Relaxed structures: In0.8125Ga0.1875As/In0.6875Al0.1875Ga0.125As0.75Sb0.25 on In0.625Al0.375As(001)

Each layer is strained to the substrate's lattice, and an alloy is one quasirandom cell.

Bulk In0.6875Al0.1875Ga0.125As0.75Sb0.25, strained in its (001) plane (3 Al, 12 As, 2 Ga, 11 In and 4 Sb atoms), relaxed in r2SCAN+rVV10:
32
Lattice="8.3835 0 0 0 8.3835 0 0 0 12.4062" pbc="T T T"
In 4.226 4.222 0.782
Al 4.212 8.357 0.779
In 8.354 4.209 1.02
Ga 8.365 8.355 0.953
As 2.143 8.355 2.179
As 6.242 8.274 2.273
As 2.167 4.213 2.411
As 6.216 4.318 2.49
In 2.202 2.02 3.814
In 6.2 2.054 3.787
Ga 6.256 6.347 3.879
In 2.108 6.363 3.907
As 4.299 6.385 5.377
As 8.262 6.373 5.366
As 4.217 2.007 5.461
Sb 8.377 2.031 5.458
Al 4.301 8.369 6.819
In 4.21 4.214 6.899
Al 8.245 8.265 6.928
In 8.37 4.308 7.034
Sb 2.121 8.348 8.301
As 6.232 8.365 8.332
As 2.15 4.207 8.533
As 6.237 4.202 8.55
In 6.207 2.026 10.008
In 6.191 6.352 10.019
In 2.179 2.095 10.092
In 2.209 6.274 10.106
As 4.227 1.995 11.744
As 4.225 6.394 11.725
Sb 8.369 6.354 11.716
Sb 8.351 2.018 11.758

A superlattice of the two layers (4 Al, 43 As, 9 Ga, 35 In and 5 Sb atoms), relaxed in r2SCAN:
96
Lattice="8.3835 0 0 0 8.3835 0 0 0 36.8716" pbc="T T T"
Ga 4.235 4.252 0.706
In 8.34 4.326 0.739
In 4.23 8.344 0.756
In 8.328 8.243 0.854
As 2.203 4.25 2.123
As 6.182 4.313 2.266
As 2.123 8.349 2.296
As 6.239 8.26 2.438
In 2.136 2.156 3.734
In 6.256 2.142 3.787
In 2.15 6.244 3.826
Ga 6.226 6.237 3.84
As 8.288 6.267 5.218
As 0.019 2.108 5.278
As 4.182 2.202 5.391
As 4.281 6.189 5.37
In 4.205 0 6.841
Ga 4.212 4.199 6.836
In 8.377 4.204 6.827
In 8.37 8.365 6.826
As 2.202 4.204 8.274
As 6.194 4.188 8.294
As 6.28 0.007 8.423
As 2.105 8.383 8.402
In 2.145 2.149 9.928
In 6.251 2.146 9.932
In 2.144 6.246 9.92
In 6.247 6.242 9.923
As 8.381 2.135 11.443
As 0.005 6.254 11.423
As 4.21 2.216 11.584
As 4.194 6.182 11.563
In 8.374 4.205 13.046
In 4.21 8.38 13.007
In 8.364 8.377 12.953
Ga 4.212 4.214 13.064
As 2.079 0.026 14.497
As 2.193 4.177 14.501
As 6.203 4.282 14.571
As 6.304 8.301 14.573
In 2.095 6.308 16.028
Ga 6.282 6.309 16.024
In 2.113 2.084 16.104
In 6.277 2.086 16.061
As 4.289 6.395 17.481
As 8.284 6.351 17.495
As 8.363 2.027 17.649
As 4.217 2.007 17.678
In 4.222 4.272 19.035
Al 4.231 8.321 19.009
Ga 8.341 8.334 18.997
In 8.351 4.238 19.079
As 2.099 8.313 20.308
As 6.283 8.263 20.445
As 2.111 4.233 20.571
As 6.27 4.325 20.656
In 2.17 2.005 21.938
In 6.228 2.055 21.952
Ga 6.288 6.341 22.061
In 2.08 6.363 22.09
As 4.298 6.38 23.536
Sb 0.003 2.026 23.648
As 4.204 2.002 23.591
As 8.263 6.37 23.581
Al 4.296 8.37 24.979
In 4.203 4.202 25.071
Al 8.244 8.268 25.127
In 8.374 4.299 25.239
Sb 2.127 8.345 26.49
As 6.22 8.365 26.514
As 2.155 4.203 26.738
As 6.228 4.196 26.743
In 6.204 2.016 28.207
In 6.191 6.354 28.219
In 2.176 2.083 28.298
In 2.207 6.278 28.313
As 4.226 1.981 29.946
As 4.226 6.397 29.933
Sb 8.366 6.368 29.941
Sb 8.345 1.996 29.972
In 4.231 4.21 31.382
Al 4.203 8.356 31.409
In 8.341 4.197 31.628
Ga 8.364 8.357 31.625
As 6.208 8.274 32.936
As 2.165 8.367 32.857
As 2.167 4.193 32.994
As 6.208 4.3 33.106
In 2.243 2.059 34.489
In 6.156 2.059 34.459
In 2.136 6.312 34.524
Ga 6.23 6.319 34.521
As 8.276 6.331 35.924
Sb 8.373 2.052 36.07
As 4.286 6.229 36.059
As 4.222 2.178 36.209
